Relaxed point defects in BaZn2As2O8 (R-3)

Each is one defect in a periodic cell, named by the atoms that it adds and removes. Nearby atoms may have rearranged, and its site needn't be the most stable one. Unless it was free, the lattice is the bulk crystal's, which may come from another functional.

One O vacancy (As14Ba7O55Zn14), relaxed in PBEsol:
90
Lattice="-2.507 -7.2372 7.7515 -7.5211 -1.4474 -7.7515 0 0 -23.2544" pbc="T T T"
O -5.875 -1.495 -28.4
O -6.668 -2.947 -25.984
O -4.259 -1.431 -25.904
As -5.065 -2.859 -25.368
O -5.198 -2.785 -23.699
Ba -7.529 -4.507 -23.242
O -2.529 -1.471 -22.823
As -2.51 -1.462 -21.15
O -8.399 -5.725 -20.628
O -5.889 -4.417 -20.62
O -3.273 -2.895 -20.587
O -5.9 -1.374 -20.556
O -0.864 -1.402 -20.649
Zn -7.518 -7.226 -19.519
Zn -5.046 -2.872 -19.531
Zn -7.545 -4.311 -19.268
Zn -2.505 -4.325 -19.266
Zn 0 0 -19.333
O -9.156 -7.196 -18.232
O -6.651 -5.835 -18.183
O -4.252 -4.328 -18.191
O -1.617 -2.834 -18.152
O -6.631 -2.836 -18.123
O -4.104 -1.503 -18.086
As -5.01 -5.777 -17.666
As -2.45 -1.421 -17.617
O -5.008 -5.788 -15.991
O -2.32 -1.343 -15.947
Ba -7.374 -7.161 -15.49
Ba -5.041 -2.875 -15.546
O -7.514 -4.335 -15.067
O -2.516 -4.312 -15.072
As 0 0 -13.549
As -7.522 -4.334 -13.392
As -2.518 -4.333 -13.398
O -5.885 -7.306 -12.877
O -8.272 -5.786 -12.869
O -3.289 -5.788 -12.897
O -5.883 -4.274 -12.863
O -5.78 -1.457 -12.868
O -3.378 -2.955 -12.836
O -0.747 -1.441 -12.804
Zn -5.025 -5.793 -11.768
Zn -2.471 -1.431 -11.779
Zn -7.537 -7.274 -11.516
Zn -5 -2.906 -11.515
O -4.232 -7.226 -10.481
O -9.27 -7.22 -10.372
O -6.663 -5.737 -10.432
O -4.153 -4.42 -10.401
O -6.762 -2.897 -10.434
O -4.129 -1.391 -10.44
O -1.757 -2.931 -10.335
As -2.513 -4.405 -9.865
As -7.534 -4.345 -9.914
As 0 0 -9.875
O -2.51 -4.556 -8.196
O -7.526 -4.338 -8.239
O 0 0 -8.199
Ba -2.477 -1.434 -7.795
Ba -5.153 -5.701 -7.739
O -7.531 -7.235 -7.315
O -4.983 -2.902 -7.32
As -7.528 -7.242 -5.641
As -5 -2.89 -5.647
O -5.895 -7.166 -5.117
O -8.399 -5.852 -5.112
O -3.382 -5.87 -5.053
O -5.773 -4.338 -5.125
O -3.377 -2.834 -5.084
O -0.878 -1.503 -5.116
Zn -7.513 -4.35 -4.017
Zn -2.511 -4.382 -4.028
Zn 0 0 -4.025
Zn -4.975 -5.785 -3.765
Zn -2.523 -1.454 -3.763
O -9.152 -7.303 -2.683
O -6.742 -5.797 -2.68
O -1.647 -2.966 -2.688
O -4.154 -7.313 -2.62
O -4.167 -4.25 -2.583
As -7.512 -7.247 -2.163
O -7.523 -7.243 -0.488
Ba -2.51 -4.376 -0.043
Ba 0 0 -0.021
O -5.012 -5.799 0.436
As -5.006 -5.794 2.111
O -5.774 -7.243 2.64
O -3.369 -5.725 2.635
O -4.142 -7.17 5.068
